Relaxed point defects in Cd3Zn2TeSe4 (Imm2)

Each is one defect in a periodic cell, named by the atoms that it adds and removes. Nearby atoms may have rearranged, and its site needn't be the most stable one. Unless it was free, the lattice is the bulk crystal's, which may come from another functional.

One interstitial Te atom (Cd24Se32Te9Zn16), relaxed in r2SCAN+rVV10 with the lattice free:
81
Lattice="-8.4092 0.0336 -5.9056 -8.4092 -0.0335 5.9056 0.0001 21.7985 17.5961" pbc="T T T"
Se -8.461 2.54 -1.19
Cd -12.444 0.027 -0.215
Zn -8.451 4.584 0.118
Te -14.717 1.021 1.085
Se -6.308 4.62 1.422
Se -10.559 4.65 1.427
Cd -10.601 2.493 2.945
Cd -2.014 2.493 2.945
Cd -6.308 2.504 3.02
Zn -6.308 6.481 3.029
Zn -10.535 6.501 3.058
Cd -14.717 2.998 3.294
Se -12.626 6.416 4.4
Se -8.413 6.374 4.358
Se -4.202 6.374 4.358
Se -8.486 2.461 4.532
Se -4.129 2.461 4.532
Se -12.564 2.507 4.716
Te -8.412 10.88 4.682
Cd -8.58 -0.007 5.691
Zn -8.41 4.481 5.94
Zn -4.205 4.481 5.94
Zn -12.573 4.55 6.023
Cd -8.405 8.421 6.013
Cd -4.21 8.421 6.013
Cd -12.604 8.48 6.036
Cd -8.401 13.297 6.068
Se -10.465 4.616 7.332
Se -6.308 4.782 7.287
Se -14.717 8.5 7.604
Se -10.497 8.509 7.613
Se -2.118 8.509 7.613
Se -6.308 8.605 7.603
Se -10.514 13.277 7.639
Se -6.308 13.3 7.661
Cd -14.717 10.864 8.785
Cd -10.508 10.886 8.78
Cd -6.308 10.938 8.831
Cd -2.107 10.886 8.78
Zn -10.489 6.468 8.964
Zn -6.308 6.598 8.961
Zn -10.55 15.294 9.021
Zn -6.307 15.342 9.008
Se -8.399 6.383 10.305
Se -8.427 15.448 10.321
Se -4.188 15.447 10.321
Se -12.636 15.341 10.356
Se -8.396 19.389 10.533
Te -12.612 10.847 10.587
Te -8.426 10.906 10.613
Te -4.189 10.906 10.613
Cd -8.42 8.447 11.941
Cd -8.423 13.368 11.943
Cd -4.192 13.368 11.943
Zn -8.437 17.333 11.912
Zn -4.178 17.333 11.912
Cd -12.623 13.263 11.973
Zn -12.553 17.154 12.03
Se -6.307 17.042 13.208
Se -10.458 17.143 13.338
Se -2.157 17.143 13.338
Se -14.717 17.152 13.297
Te -10.551 21.772 13.416
Se -10.51 13.243 13.545
Se -6.308 13.196 13.51
Cd -14.717 19.325 14.805
Zn -6.308 15.189 14.893
Zn -10.474 15.26 14.926
Cd -10.471 19.31 14.87
Cd -2.144 19.31 14.87
Te -6.307 21.457 15.086
Cd -6.307 18.705 15.166
Se -8.388 15.308 16.262
Se -12.628 19.355 16.439
Se -8.505 19.138 16.623
Se -4.11 19.138 16.623
Cd -8.314 21.777 17.408
Cd -4.301 21.777 17.408
Zn -8.471 17.121 17.935
Te -10.473 21.738 19.321
Te -6.307 21.772 19.376
